Relaxed structures from a DFT study of a free-standing (010) film of 6 cation layers cut from polar orthorhombic (Pca21) ZrO2; polar axis c, with 1 × (O replaced by 2 Cl) on each face per 27 Å² cell

They can include metastable forms, forms that only their symmetry keeps from distorting, and reference structures, such as a clean host or a free molecule. Many lattices were held, and may come from another functional. Learned potentials proposed many of the starting structures, and made any amorphous part.

A film (4 Cl, 22 O and 12 Zr atoms), relaxed in r2SCAN+rVV10:
38
Lattice="5.0847 0 0 0 5.2732 0 0 0 30.2" pbc="T T F"
Cl 2.478 4.206 7.013
Cl 4.704 1.14 7.055
O 2.08 1.711 8.023
Zr 1.282 0.192 8.865
Zr 3.599 2.495 8.876
O 5 3.918 9.758
O 2.466 4.053 9.913
O 4.983 1.332 10.099
O 2.48 1.315 10.4
Zr 1.164 2.816 11.178
Zr 3.773 5.109 11.25
O 3.071 3.329 12.211
O 0.542 4.593 12.181
O 0.52 1.934 12.895
O 3.103 0.667 12.992
Zr 1.224 0.171 13.927
Zr 3.753 2.474 13.919
O 5.033 3.875 14.881
O 2.495 4.045 14.914
O 5.037 1.244 15.283
O 2.491 1.415 15.316
Zr 1.211 2.815 16.278
Zr 3.766 5.118 16.27
O 0.561 4.623 17.204
O 3.062 3.356 17.302
O 3.085 0.698 18.016
O 0.529 1.961 17.986
Zr 1.231 0.18 18.947
Zr 3.707 2.474 19.019
O 5.024 3.975 19.797
O 2.442 3.959 20.097
O 5.009 1.238 20.284
O 2.458 1.373 20.438
Zr 1.057 2.796 21.32
Zr 3.825 5.1 21.332
O 4.622 3.579 22.172
Cl 2.161 4.154 23.141
Cl 5.013 1.086 23.187
